Relaxed structures: amorphous SiO2/HfO2 with an oxide layer of 75% Ba and 25% In

Each slab has the added oxide between SiO2 below and HfO2 above. Learned potentials melted, quenched and relaxed it. DFT then relaxed only its middle, for up to 12 steps.

A slab (Ba6Hf24In2O105Si24), relaxed in r2SCAN:
161
Lattice="10.5 0 0 0 10.5 0 0 0 30" pbc="T T F"
O 7.506 3.908 5.365
O 10.264 2.8 5.642
O 5.923 6.235 5.555
Si 6.281 4.722 6.126
Si 8.931 3.667 6.151
O 4.933 3.802 6.198
O 3.517 6.931 6.184
O 5.306 8.948 6.197
O 1.143 0.468 6.273
O 2.437 2.69 6.279
Si 5.055 7.336 6.42
O 4.754 1.205 6.49
O 9.44 5.187 6.461
Si 0.943 2.064 6.558
O 1.452 8.335 6.679
Si 3.985 2.627 6.827
O 1.377 5.684 7.004
Si 2.263 7.018 7.187
Si 4.836 10.209 7.155
Si 1.723 9.815 7.257
O 8.547 2.899 7.534
O 6.855 5.044 7.616
O 3.308 9.922 7.583
Si 10.419 5.594 7.682
O 5.298 7.05 8.008
O 0.447 2.175 8.127
O 3.798 2.827 8.432
O 10.167 6.987 8.459
O 5.816 10.239 8.461
Si 6.586 6.3 8.6
Si 9.658 3 8.713
O 7.691 7.498 8.665
O 1.031 9.946 8.679
O 2.628 7.058 8.767
O 10.247 4.505 8.865
Si 9.065 7.424 9.572
O 7.707 0.727 9.85
Si 6.193 0.212 9.949
Si 3.889 2.269 9.968
O 9.464 8.944 9.977
O 6.484 5.608 10.07
Si 0.197 9.928 10.055
O 9.005 2.907 10.194
Si 3.093 7.456 10.212
O 2.758 1.124 10.27
O 5.283 1.516 10.302
O 3.501 9.028 10.261
O 10.138 0.802 10.686
O 4.352 6.635 10.704
Si 8.685 1.466 10.864
O 8.993 6.531 10.854
O 3.663 3.475 11.018
O 6.146 9.597 11.115
Si 2.778 10.219 11.061
O 1.875 6.997 11.177
O 1.261 9.653 11.279
Si 5.707 6.142 11.379
O 6.456 7.252 12.271
O 8.159 1.594 12.354
O 5.337 4.952 12.435
Si 3.938 4.075 12.513
Ba 9.732 5.112 12.534
Si 6.68 8.877 12.503
O 3.408 10.37 12.537
O 2.69 5.142 12.842
Si 2.216 6.728 12.754
O 8.129 9.2 12.995
O 3.492 7.704 13.059
O 0.927 7.025 13.609
Si 3.9 9.184 13.553
O 5.515 9.265 13.647
O 4.001 3.075 13.74
Ba 10.414 9.507 13.81
Si 8.207 1.965 13.96
O 8.069 3.598 14.069
O 9.753 1.709 14.523
O 7.206 1.139 14.9
O 3.14 9.506 14.934
Ba 6.132 5.514 15.397
Ba 4.86 1.327 15.548
Ba 2.303 4.171 15.508
O 10.318 5.239 15.503
O 3.493 6.327 15.638
In 9.454 3.372 15.863
O 8.214 7.335 15.91
Hf 2.94 7.969 16.339
O 0.756 8.312 16.439
Hf 9.861 6.796 16.644
O 7.736 3.952 16.834
O 4.442 3.561 16.889
O 4.746 8.533 16.98
Ba 7.656 9.591 17.112
O 0.557 3.139 17.183
O 9.828 0.128 18.407
O 5.74 0.295 18.4
O 9.55 5.469 18.447
O 2.372 7.691 18.353
O 9.55 7.965 18.385
O 5.977 5.538 18.513
O 2.422 10.395 18.526
Hf 4.405 4.063 18.745
Hf 7.702 4.263 18.738
O 2.428 4.889 18.685
Hf 0.717 9.108 18.705
In 4.264 9.314 18.797
Hf 0.531 3.954 18.953
O 9.114 2.961 19.344
O 6.252 3.057 19.379
O 3.879 2.365 19.684
Hf 9.586 1.151 20.065
Hf 5.866 1.256 20.097
O 0.943 2.376 20.08
Hf 2.459 6.502 20.061
Hf 9.377 6.82 20.119
O 4.294 7.727 20.124
O 7.576 7.83 20.073
Hf 2.455 1.085 20.168
Hf 6.002 6.676 20.218
O 0.736 7.779 20.28
O 7.713 0.465 20.529
O 4.22 5.244 20.601
O 0.672 5.288 20.602
O 7.783 5.322 20.588
O 0.709 10.373 20.6
O 4.237 0.005 20.672
O 2.471 1.194 22.274
O 5.972 1.198 22.274
O 9.472 1.193 22.275
O 2.47 6.442 22.258
O 5.968 6.446 22.257
O 9.474 6.442 22.261
O 2.471 3.912 22.459
O 5.973 3.917 22.461
O 9.475 3.912 22.457
O 2.47 9.167 22.465
O 5.972 9.171 22.469
O 9.47 9.166 22.465
Hf 0.723 5.029 22.74
Hf 4.221 5.028 22.739
Hf 7.725 5.028 22.738
Hf 0.721 10.281 22.757
Hf 4.221 10.281 22.756
Hf 7.722 10.282 22.759
Hf 2.47 7.688 23.847
Hf 5.97 7.689 23.847
Hf 9.471 7.69 23.849
Hf 2.472 2.444 23.856
Hf 5.973 2.446 23.856
Hf 9.474 2.446 23.856
O 0.725 1.147 24.233
O 4.223 1.146 24.232
O 7.722 1.149 24.233
O 0.724 6.393 24.217
O 4.22 6.391 24.215
O 7.72 6.394 24.211
O 0.722 3.591 24.275
O 4.221 3.589 24.272
O 7.725 3.591 24.271
O 0.719 8.834 24.278
O 4.219 8.832 24.276
O 7.722 8.834 24.28

A slab (Ba6Hf24In2O105Si24), relaxed in r2SCAN:
161
Lattice="10.5 0 0 0 10.5 0 0 0 30" pbc="T T F"
O 0.204 5.249 5.459
O 2.096 7.242 5.592
O 9.776 2.42 5.714
O 10 7.893 5.814
O 7.37 8.236 5.797
O 7.091 1.838 5.859
O 4.869 7.239 5.928
O 8.949 10.359 5.923
Si 0.604 6.722 6.079
Si 8.625 1.405 6.346
Si 10.411 3.842 6.296
Si 3.409 7.758 6.437
Si 8.78 8.806 6.396
O 4.255 3.054 6.464
O 3.461 9.398 6.461
Si 6.324 7.329 6.65
Si 5.748 2.313 6.747
O 7.015 5.874 6.839
O 1.421 3.504 6.879
O 9.135 4.276 7.208
O 5.224 0.851 7.268
Si 2.862 2.906 7.386
Si 3.783 0.12 7.493
O 2.651 1.291 7.455
O 6.499 3.457 7.619
Si 7.624 4.631 7.663
O 0.657 6.54 7.697
O 3.221 7.095 7.915
O 8.755 1.414 7.989
O 8.639 8.682 8.044
O 6.136 8.044 8.113
Si 1.826 6.92 8.738
O 3.176 3.6 8.844
Si 7.291 8.768 9.004
O 3.758 9.966 8.954
O 7.843 4.937 9.227
O 1.558 8.436 9.314
O 7.026 10.352 9.251
Si 8.152 1.042 9.454
O 1.853 5.71 9.823
Si 2.581 9.521 10.034
O 7.675 2.435 10.133
Si 2.707 4.364 10.166
O 7.592 7.949 10.322
O 9.198 0.43 10.501
O 2.053 0.527 10.462
Si 7.813 4.001 10.561
O 3.939 4.948 11.02
O 1.92 3.225 11.053
O 6.465 4.294 11.394
O 2.987 8.715 11.382
O 9.081 4.36 11.52
Si 1.869 1.647 11.631
O 5.779 6.801 11.789
Si 7.211 7.574 11.832
O 0.051 9.203 11.787
Si 9.888 0.129 11.93
Si 5.279 5.247 11.924
O 0.373 1.404 12.245
O 8.392 6.713 12.476
In 1.338 7.9 12.566
O 7.048 8.998 12.603
Si 9.411 5.442 12.738
O 0.476 5.981 12.657
O 2.844 1.582 12.904
Ba 4.475 9.796 13.236
O 8.972 0.136 13.287
O 4.864 4.882 13.4
Ba 2.486 4.229 13.653
Si 7.711 9.812 13.884
O 9.127 4.911 14.218
O 6.608 0.313 14.44
O 1.838 8.406 14.456
O 5.644 7.882 14.84
O 8.177 8.66 14.991
Ba 1.536 0.609 15.28
Ba 6.496 4.391 15.332
O 3.805 10.424 15.659
O 3.742 4.544 15.879
Si 6.84 8.061 15.873
Ba 9.852 6.662 16.039
Ba 3.583 7.592 16.207
In 5.577 0.617 16.368
O 7.208 6.632 16.584
O 1.755 2.896 16.748
O 6.513 2.368 16.812
Si 2.56 4.311 16.909
O 1.632 5.692 16.876
O 6.567 9.287 16.924
O 2.903 4.294 18.519
O 8.066 4.325 18.503
O 0.251 0.705 18.638
O 2.708 0.669 18.629
O 5.42 0.651 18.61
O 0.261 7.76 18.628
O 7.94 0.735 18.685
O 5.569 4.37 18.659
O 5.462 7.663 18.698
O 2.735 7.837 18.663
O 8.036 7.809 18.717
Hf 6.841 2.579 18.804
O 0.372 4.272 18.824
Hf 1.518 2.417 18.944
Hf 6.867 6.058 18.935
Hf 1.534 6.059 19.046
Hf 6.847 9.498 19.024
Hf 1.583 9.52 19.16
Hf 4.156 0.769 20.168
Hf 9.356 0.787 20.174
Hf 4.266 4.262 20.183
Hf 9.388 4.261 20.176
Hf 4.185 7.743 20.22
Hf 9.397 7.775 20.217
O 3.029 2.542 20.308
O 8.294 2.558 20.35
O 3.048 5.976 20.39
O 8.28 6.001 20.421
O 3.032 9.518 20.537
O 8.303 9.526 20.508
O 0.312 2.434 20.624
O 5.561 2.497 20.552
O 5.553 9.494 20.639
O 5.59 6.006 20.657
O 0.3 6.085 20.662
O 0.307 9.494 20.673
O 4.417 0.757 22.323
O 9.668 0.758 22.322
O 4.417 4.257 22.325
O 9.668 4.256 22.319
O 4.417 7.756 22.321
O 9.666 7.762 22.321
O 1.696 0.761 22.516
O 6.946 0.754 22.522
O 1.696 4.26 22.518
O 6.944 4.253 22.518
O 1.695 7.762 22.513
O 6.945 7.758 22.52
Hf 0.582 2.51 22.804
Hf 5.83 2.504 22.808
Hf 0.581 6.012 22.802
Hf 5.831 6.006 22.806
Hf 0.578 9.511 22.802
Hf 5.83 9.507 22.807
Hf 3.165 0.758 23.908
Hf 8.418 0.756 23.91
Hf 3.167 4.259 23.909
Hf 8.418 4.255 23.905
Hf 3.165 7.76 23.905
Hf 8.417 7.759 23.907
O 2.02 2.511 24.333
O 4.462 2.507 24.281
O 7.271 2.507 24.335
O 9.713 2.51 24.278
O 2.021 6.012 24.328
O 4.463 6.011 24.281
O 7.273 6.006 24.33
O 9.714 6.011 24.275
O 2.014 9.511 24.332
O 4.456 9.507 24.275
O 7.266 9.507 24.34
O 9.709 9.511 24.277

A slab (Ba6Hf24In2O105Si24), relaxed in r2SCAN:
161
Lattice="10.5 0 0 0 10.5 0 0 0 29" pbc="T T F"
O 7.592 0.254 5.088
O 5.003 0.852 5.079
O 8.409 8.034 5.093
O 10.147 10.115 5.314
O 2.281 0.068 5.365
O 4.732 4.597 5.528
O 7.334 5.437 5.466
O 6.743 2.852 5.634
Si 8.635 9.6 5.616
Si 6.46 1.243 5.749
O 3.147 2.494 5.832
O 2.041 4.934 5.802
Si 3.574 0.929 5.877
O 9.927 5.965 5.899
Si 8.407 6.592 5.924
Si 6.264 4.363 6.084
Si 3.355 4.049 6.217
Si 0.918 10.482 6.263
Si 0.693 5.272 6.67
O 0.814 1.424 6.985
O 8.428 9.501 7.225
O 6.341 0.931 7.341
O 0.218 3.897 7.334
O 3.861 0.274 7.353
O 7.872 6.981 7.416
O 5.873 8.886 7.532
O 0.94 9.397 7.467
O 6.105 4.55 7.715
O 3.555 4.084 7.842
O 1.153 6.205 7.897
Si 7.405 8.448 7.921
Si 5.293 10.36 7.993
Si 0.314 2.493 8.075
Si 1.036 7.899 8.334
O 9.287 2.164 8.469
Si 4.897 4.13 8.756
O 2.414 8.014 9.181
O 10.249 8.023 9.29
O 1.205 2.504 9.432
O 7.679 8.425 9.528
O 5.291 0.118 9.571
O 5.087 2.793 9.595
O 5.103 5.422 9.724
O 9.317 10.405 9.826
Si 8.842 1.42 9.851
O 7.304 1.72 10.148
Si 9.152 8.833 10.148
Si 5.683 1.475 10.416
Ba 7.707 4.652 10.489
O 9.959 5.472 10.502
Si 2.79 7.577 10.686
O 4.422 7.85 10.898
O 9.656 2.179 11.036
Si 0.786 2.428 11.011
O 3.02 5.963 11.079
Si 4.674 6.208 11.096
O 1.609 1.257 11.733
O 1.692 8.162 11.688
O 9.198 8.626 11.74
O 5.308 1.406 11.92
O 0.96 3.756 11.897
Si 10.341 5.024 11.971
O 5.611 5.746 12.277
O 8.976 4.633 12.756
O 0.764 5.985 12.893
O 10.275 0.159 13.202
Si 1.419 7.443 13.153
Si 1.383 0.656 13.259
Si 9.534 9.198 13.264
Ba 3.103 4.597 13.632
O 2.405 10.017 13.609
Ba 4.94 9.994 13.616
O 0.182 8.221 13.906
O 2.726 7.198 14.011
O 8.184 9.118 14.104
O 1.458 1.867 14.347
Ba 9.134 2.489 14.502
Ba 7.275 6.183 14.51
O 6.445 1.05 15.101
O 4.448 2.96 15.341
O 7.009 3.615 15.622
O 6.003 8.132 15.748
Si 5.923 2.42 15.817
O 2.041 4.24 15.869
O 9.31 4.611 16.006
Ba 2.062 8.816 16
Hf 2.512 2.299 16.117
In 7.508 9.847 16.054
O 3.564 0.584 16.296
O 9.168 0.659 16.306
In 0.51 4.825 17.137
O 6.138 5.654 17.17
O 0.974 2.069 17.47
O 5.881 2.194 17.471
Hf 7.886 4.537 17.494
Hf 5.235 7.667 17.624
O 1.127 6.745 17.663
O 6.092 9.789 17.676
O 8.558 9.118 17.836
O 3.467 2.7 18.011
O 3.777 6.147 17.986
O 0.629 9.542 18.046
Hf 4.554 0.539 18.111
Hf 9.952 0.792 18.138
O 3.581 9.168 18.054
O 9.038 5.943 18.221
O 8.659 2.78 18.295
Hf 4.736 4.372 18.283
Hf 9.931 7.739 18.547
O 1.138 4.356 19.139
O 6.469 4.064 19.234
O 6.179 7.747 19.272
Hf 1.997 2.526 19.483
Hf 2.273 6.233 19.474
Hf 7.277 9.357 19.507
Hf 7.188 2.205 19.585
Hf 2.093 9.466 19.58
O 6.006 0.664 19.734
O 3.38 0.748 19.816
O 8.641 0.679 19.812
O 0.858 0.917 19.765
O 0.916 7.77 19.942
O 3.618 4.403 19.964
O 3.4 7.815 20.072
O 8.774 8.058 20.096
O 2.32 2.563 21.627
O 7.568 2.567 21.638
O 2.317 6.067 21.631
O 7.564 6.069 21.644
O 2.315 9.559 21.627
O 7.563 9.562 21.64
O 4.848 2.563 21.828
O 10.096 2.565 21.832
O 4.847 6.063 21.825
O 10.093 6.064 21.832
O 4.844 9.56 21.833
O 10.091 9.56 21.836
Hf 3.735 0.811 22.11
Hf 8.983 0.812 22.122
Hf 3.733 4.312 22.11
Hf 8.981 4.313 22.125
Hf 3.73 7.811 22.113
Hf 8.977 7.812 22.126
Hf 1.073 2.561 23.215
Hf 6.318 2.561 23.222
Hf 1.068 6.061 23.218
Hf 6.312 6.062 23.225
Hf 1.071 9.559 23.217
Hf 6.317 9.56 23.225
O 2.366 0.809 23.581
O 5.171 0.813 23.644
O 7.613 0.814 23.593
O 10.426 0.812 23.644
O 2.366 4.308 23.584
O 5.17 4.314 23.641
O 7.613 4.309 23.599
O 10.425 4.315 23.646
O 2.366 7.814 23.591
O 5.17 7.809 23.644
O 7.613 7.816 23.605
O 10.424 7.809 23.648

A slab (Ba6Hf24In2O105Si24), relaxed in r2SCAN:
161
Lattice="10.5 0 0 0 10.5 0 0 0 30" pbc="T T F"
O 1.678 7.81 5.456
O 2.26 10.498 5.689
O 1.025 2.388 5.899
O 9.948 6.637 5.921
O 1.518 5.007 5.954
O 4.038 8.484 6.108
O 7.526 5.428 6.227
Si 1.042 6.544 6.238
Si 2.509 8.99 6.214
Si 2.102 1.363 6.564
O 3.497 2.172 6.554
O 5.747 3.474 6.629
O 9.637 4.157 6.647
O 5.216 6.1 6.589
O 5.687 0.768 6.714
Si 0.705 3.779 6.674
Si 9.001 5.64 6.776
Si 6.244 4.941 7.075
Si 4.938 7.596 7.117
Si 4.978 2.168 7.169
O 6.199 8.6 7.389
O 1.365 6.654 7.837
O 2.074 9.091 7.767
Si 6.011 10.142 7.856
O 1.629 1.094 8.113
O 0.963 3.523 8.276
O 8.922 6.267 8.268
O 7.383 0.137 8.523
O 4.189 7.248 8.485
O 9.574 1.588 8.572
O 6.573 4.87 8.682
O 4.911 2.234 8.812
Si 1.471 7.997 8.762
Si 0.591 2.062 8.916
O 4.709 10.22 8.881
O 10.448 8.305 9.189
Si 8.236 1.189 9.391
O 7.46 2.606 9.39
Si 6.075 3.369 9.367
Si 9.115 7.297 9.553
Si 3.936 7.417 10.088
O 2.303 7.61 10.102
O 8.114 8.293 10.209
O 0.871 1.929 10.495
Si 4.492 10.325 10.47
O 3.079 0.491 10.794
O 5.567 3.778 10.806
O 4.348 6.015 10.797
O 9.439 6.164 10.84
O 4.539 8.707 10.861
O 8.338 0.842 10.976
O 5.722 0.563 11.173
O 6.806 6.191 11.407
Si 2.191 1.676 11.528
Ba 1.612 5.14 11.529
Si 5.535 5.185 11.56
O 2.85 3.076 11.766
Si 8.305 5.972 12.028
Si 7.048 0.829 12.067
Ba 9.847 9.473 12.199
O 8.272 4.464 12.668
O 1.514 0.962 12.838
O 6.889 2.266 12.795
O 3.126 6.878 12.818
O 5.662 4.714 13.125
O 7.363 10.183 13.107
O 0.516 6.991 13.26
O 8.501 6.984 13.298
Ba 5.496 8.178 13.405
Si 7.003 3.738 13.491
O 1.898 9.11 13.629
Si 2.038 7.501 13.783
O 3.933 0.3 13.925
Si 2.372 0.133 14.045
Si 9.779 7.176 14.405
O 9.753 8.734 14.781
O 7.133 3.596 15.059
O 2.158 6.971 15.27
O 1.591 0.518 15.453
Ba 6.108 0.614 15.469
O 9.94 6.043 15.52
O 5.008 8.578 15.674
In 10.407 9.982 16.532
O 1.482 4.131 16.567
O 4.311 2.039 16.805
Ba 9.155 3.612 16.776
Hf 1.23 6.124 16.81
In 2.174 2.116 16.949
Ba 4.958 4.602 16.877
O 8.404 10.462 16.88
O 0.364 8.079 17.336
Hf 4.557 8.325 17.533
O 0.259 1.47 17.653
O 2.972 6.819 17.735
O 5.873 6.804 17.946
O 5.909 9.821 18.033
O 3.347 9.947 18.093
O 6.797 1.634 18.489
O 10.413 5.831 18.488
Hf 4.775 1.062 18.638
Hf 7.792 10.108 18.733
O 2.861 1.79 18.947
O 6.869 4.492 18.894
O 3.302 4.574 18.913
O 9.919 9.867 18.973
Hf 10.211 7.904 19.195
O 8.061 8.067 19.276
O 9.11 3.088 19.386
Hf 10.372 1.311 19.683
Hf 6.712 6.359 19.673
O 4.259 8.095 19.735
Hf 3.133 6.442 19.767
O 1.582 7.995 19.966
O 5.047 2.705 20.087
Hf 7.044 2.854 20.052
Hf 10.243 4.591 20.122
Hf 2.94 9.611 20.063
O 0.998 2.958 20.228
Hf 3.044 3.251 20.272
O 8.372 0.862 20.402
O 4.624 0.215 20.493
O 1.372 0.323 20.602
O 1.526 5.469 20.645
O 8.539 5.672 20.576
O 4.974 5.793 20.595
O 3.166 4.256 22.199
O 6.669 4.256 22.2
O 10.169 4.258 22.202
O 3.168 9.506 22.187
O 6.665 9.509 22.188
O 10.168 9.512 22.186
O 3.167 1.532 22.382
O 6.668 1.533 22.386
O 10.167 1.537 22.384
O 3.168 6.78 22.393
O 6.669 6.781 22.392
O 10.168 6.783 22.382
Hf 1.417 0.418 22.669
Hf 4.916 0.416 22.668
Hf 8.418 0.419 22.669
Hf 1.417 5.666 22.683
Hf 4.918 5.666 22.684
Hf 8.418 5.665 22.684
Hf 3.168 2.998 23.778
Hf 6.668 2.998 23.78
Hf 10.168 2.999 23.782
Hf 3.168 8.255 23.775
Hf 6.669 8.255 23.774
Hf 10.168 8.253 23.769
O 1.417 9.544 24.14
O 4.916 9.546 24.141
O 8.414 9.545 24.137
O 1.417 1.849 24.2
O 4.916 1.85 24.198
O 8.418 1.85 24.202
O 1.419 4.292 24.154
O 4.916 4.292 24.153
O 8.417 4.292 24.156
O 1.413 7.104 24.204
O 4.918 7.105 24.207
O 8.421 7.106 24.204

A slab (Ba6Hf24In2O105Si24), relaxed in r2SCAN:
161
Lattice="10.5 0 0 0 10.5 0 0 0 30" pbc="T T F"
O 0.426 2.668 5.393
O 3.056 2.138 5.515
O 5.72 2.302 5.458
O 8.345 2.953 5.545
O 6.562 4.777 6.024
Si 6.883 3.196 6.153
Si 4.426 1.811 6.306
Si 1.737 2.535 6.349
Si 9.728 3.36 6.254
O 4.343 6.039 6.348
O 10.031 4.957 6.379
O 3.531 8.483 6.426
O 1.696 6.511 6.527
O 4.562 0.267 6.683
Si 3.181 6.99 6.928
O 1.871 3.975 7.117
Si 5.746 5.693 7.073
Si 0.891 5.282 7.219
O 1.403 1.349 7.425
Si 4.098 9.515 7.549
O 6.633 6.939 7.561
O 4.299 2.592 7.729
O 6.863 2.815 7.748
O 9.836 2.84 7.808
O 9.449 0.381 8.283
Si 0.095 1.511 8.38
O 5.412 4.876 8.434
O 5.341 8.984 8.438
Si 5.512 3.273 8.548
O 3.284 7.019 8.563
O 7.892 8.933 8.61
O 2.936 9.624 8.701
O 0.522 5.616 8.757
Si 6.588 8.017 8.765
Si 9.264 9.474 9.22
O 10.34 8.179 9.257
O 0.499 2.149 9.847
Si 10.461 6.652 9.832
O 5.545 2.805 10.087
O 6.599 7.596 10.319
Si 2.82 9.551 10.316
O 8.929 6.218 10.397
O 1.587 0.062 10.636
O 9.097 9.919 10.712
Ba 8.552 3.476 10.797
Si 1.536 1.631 11.001
O 3.022 2.319 10.953
O 2.267 8.214 10.979
O 0.944 6.216 11.073
O 3.989 6.277 11.321
Si 7.649 6.809 11.311
Si 4.553 2.682 11.393
Si 2.438 6.728 11.55
O 3.923 10.035 11.488
O 6.667 5.503 11.661
Ba 6.834 10.108 11.86
O 8.599 1.45 12.299
O 4.542 4.046 12.271
Si 5.108 5.564 12.269
O 5.356 1.742 12.395
O 0.835 1.757 12.42
O 8.119 7.718 12.504
Ba 10.36 9.21 12.747
Si 9.833 1.985 13.179
O 2.261 6.571 13.162
Si 3.817 9.715 13.157
O 9.707 3.569 13.273
O 4.936 8.527 13.267
O 2.359 9.102 13.577
O 5.269 6.077 13.787
O 4.177 0.304 14.254
In 4.665 2.299 14.319
O 10.036 0.858 14.368
Si 2.179 7.651 14.411
Si 5.08 7.509 14.595
O 0.723 7.553 15.023
O 3.213 3.48 15.076
Ba 0.476 4.621 15.286
O 3.561 7.489 15.259
O 6.21 8.025 15.558
Si 10.109 1.059 16.032
O 5.828 2.49 16.003
O 9.492 2.56 16.151
O 1.173 0.875 16.437
Ba 8.601 7.832 16.418
O 9.137 10.452 16.707
In 7.619 3.182 16.813
Hf 3.769 3.878 16.942
O 8.697 5.145 16.928
O 2.201 5.105 17.147
O 5.354 5.056 17.167
Ba 5.495 0.12 17.369
O 3.364 2.148 18.015
Hf 1.833 0.619 18.338
O 7.522 1.531 18.361
O 7.448 9.195 18.498
O 3.344 9.74 18.54
O 10.487 1.492 18.653
O 0.321 9.5 18.676
O 0.198 4.043 18.767
O 7.195 3.973 18.767
Hf 8.962 0.146 18.878
Hf 8.984 5.153 18.919
O 3.719 4.526 19.096
Hf 1.744 5.364 19.081
Hf 5.658 5.397 19.093
O 10.376 6.609 19.129
O 7.514 6.444 19.542
O 5.129 7.286 19.511
O 2.235 7.141 19.878
O 5.338 1.686 20.076
Hf 3.668 8.603 20.144
O 2 1.646 20.182
Hf 3.702 2.776 20.216
Hf 0.405 8.274 20.201
Hf 7.007 8.272 20.186
Hf 7.137 2.546 20.253
Hf 0.132 2.666 20.294
O 8.862 1.427 20.563
O 8.956 9.139 20.609
O 8.951 4.054 20.706
O 1.831 4.156 20.751
O 5.555 4.172 20.759
O 1.92 9.479 20.81
O 5.455 9.455 20.755
O 0.187 2.944 22.384
O 3.689 2.944 22.381
O 7.197 2.942 22.384
O 0.186 8.195 22.373
O 3.688 8.196 22.374
O 7.192 8.191 22.376
O 0.186 0.222 22.567
O 3.69 0.222 22.57
O 7.19 0.219 22.565
O 0.185 5.47 22.576
O 3.686 5.469 22.577
O 7.189 5.468 22.576
Hf 1.934 4.355 22.866
Hf 5.437 4.357 22.868
Hf 8.937 4.351 22.871
Hf 1.936 9.608 22.854
Hf 5.438 9.605 22.857
Hf 8.938 9.602 22.854
Hf 0.186 1.687 23.963
Hf 3.689 1.691 23.962
Hf 7.19 1.684 23.963
Hf 0.185 6.943 23.959
Hf 3.685 6.944 23.96
Hf 7.188 6.941 23.962
O 1.939 2.982 24.337
O 5.436 2.983 24.337
O 8.938 2.979 24.346
O 1.934 8.235 24.326
O 5.433 8.237 24.332
O 8.937 8.234 24.332
O 1.937 0.541 24.382
O 5.442 0.54 24.386
O 8.936 0.536 24.384
O 1.934 5.794 24.39
O 5.437 5.796 24.39
O 8.935 5.792 24.393

A slab (Ba6Hf24In2O105Si24), relaxed in r2SCAN:
161
Lattice="10.5 0 0 0 10.5 0 0 0 30" pbc="T T F"
O 8.34 2.939 5.296
O 9.342 5.638 5.535
O 2.795 9.296 5.726
O 4.373 0.968 5.884
O 0.444 3.66 5.894
O 0.24 7.899 5.86
Si 9.357 4.074 5.982
O 2.63 5.498 6.001
O 7.881 7.636 6.257
O 5.598 9.187 6.306
O 5.832 3.13 6.425
Si 9.432 7.019 6.403
Si 4.148 9.952 6.432
O 2.979 3.093 6.501
Si 1.805 4.212 6.626
O 5.072 6.774 6.594
Si 1.552 8.604 6.599
Si 4.413 2.364 6.732
Si 7.42 2.819 6.704
Si 6.339 7.835 6.871
Si 3.541 6.37 7.049
O 8.438 3.956 7.38
O 2.469 7.542 7.464
O 0.802 9.751 7.463
O 7.462 1.465 7.638
O 9.897 6.681 7.943
O 3.784 10.035 8.024
O 1.189 4.68 8.083
O 4.423 2.023 8.321
O 3.766 5.393 8.324
O 6.7 7.83 8.448
Si 0.62 0.262 8.702
O 9.77 1.144 8.688
O 1.883 1.278 8.702
Si 3.447 0.871 8.886
Si 0.252 5.694 8.944
Si 8.202 1.289 9.092
O 7.748 10.327 9.595
Si 4.397 5.427 9.835
O 9.852 4.666 9.855
O 5.936 5.907 9.879
Si 6.882 7.225 9.907
O 0.529 9.73 9.935
O 7.76 2.422 10.133
O 1.041 6.566 10.095
O 8.375 6.697 10.19
O 4.204 3.914 10.378
O 3.54 0.448 10.47
Si 8.913 5.406 10.96
O 3.763 6.416 10.98
O 6.757 8.38 11.021
Si 7.502 9.847 11.127
Si 0.198 9.751 11.505
O 7.767 4.522 11.599
Si 7.442 2.893 11.675
Si 0.813 6.782 11.699
O 9.099 9.845 11.777
Si 4.354 3.348 11.895
O 6.636 0.295 11.999
O 1.225 0.454 12.033
Si 2.915 0.658 11.974
O 5.86 2.849 12.116
O 9.973 5.927 12.114
O 0.702 8.333 12.114
O 3.15 2.283 12.202
Si 3.584 6.104 12.574
O 8.477 2.346 12.734
O 1.951 6.209 12.715
O 4.006 4.573 12.897
Ba 0.37 3.072 12.968
O 3.523 10.359 13.193
O 4.397 7.004 13.612
Ba 7.62 0.48 14.231
O 0.477 4.554 14.911
O 9.494 9.194 15.106
Si 4.609 7.494 15.185
O 5.443 8.928 15.208
In 3.559 10.07 15.224
O 10.091 1.75 15.318
Ba 0.684 7.076 15.581
O 3.118 7.979 15.683
O 1.741 0.011 16.173
O 5.288 6.476 16.22
Hf 0.312 3.316 16.367
Hf 10.106 10.472 16.454
O 2.235 3.022 16.653
Ba 7.595 7.945 16.706
O 8.073 0.448 16.851
O 4.434 0.819 16.883
O 9.879 4.683 17.503
Hf 2.502 1.274 17.717
O 10.086 8.581 17.68
In 6.331 0.727 17.895
O 0.315 1.388 18
Ba 4.173 4.545 18.024
Ba 4.238 8.33 18.512
O 6.559 9.354 18.7
O 2.854 6.369 19.032
O 2.702 10.221 19.005
O 3.009 2.601 19.154
O 8.166 6.53 19.185
O 8.265 2.962 19.254
Hf 9.434 4.751 19.415
Hf 9.72 8.088 19.59
O 8.934 10.056 19.649
Hf 9.711 1.464 19.78
O 6.18 1.279 19.936
O 0.168 6.206 20.024
O 0.252 3.365 20.094
O 5.96 4.694 20.298
O 0.834 8.519 20.575
Hf 7.141 9.786 20.659
Hf 6.983 2.983 20.828
Hf 2.027 6.577 20.771
O 5.937 8.081 20.771
O 0.767 1.019 20.887
Hf 2.062 2.828 20.873
Hf 6.962 6.415 20.88
Hf 2.174 10.014 20.906
O 2.808 4.7 21.311
O 8.345 4.692 21.312
O 8.419 8.149 21.288
O 3.198 8.218 21.318
O 3.254 1.209 21.437
O 8.325 1.335 21.372
O 1.926 2.954 22.991
O 7.177 2.954 22.981
O 1.927 6.453 22.992
O 7.178 6.454 22.981
O 1.926 9.956 22.992
O 7.176 9.955 22.982
O 4.452 2.95 23.187
O 9.704 2.951 23.182
O 4.452 6.449 23.185
O 9.705 6.452 23.18
O 4.451 9.95 23.187
O 9.703 9.95 23.183
Hf 3.338 1.2 23.479
Hf 8.591 1.2 23.466
Hf 3.338 4.699 23.478
Hf 8.591 4.701 23.466
Hf 3.34 8.2 23.477
Hf 8.591 8.2 23.466
Hf 0.673 2.949 24.574
Hf 5.928 2.949 24.568
Hf 0.673 6.449 24.574
Hf 5.927 6.449 24.567
Hf 0.674 9.949 24.574
Hf 5.928 9.949 24.569
O 7.221 1.202 24.939
O 1.968 4.7 24.95
O 7.22 4.702 24.937
O 1.968 8.202 24.948
O 7.22 8.201 24.936
O 1.968 1.203 24.951
O 4.781 1.199 25
O 10.027 1.2 24.994
O 4.78 4.7 24.999
O 10.026 4.701 24.996
O 4.78 8.199 24.999
O 10.026 8.199 24.996
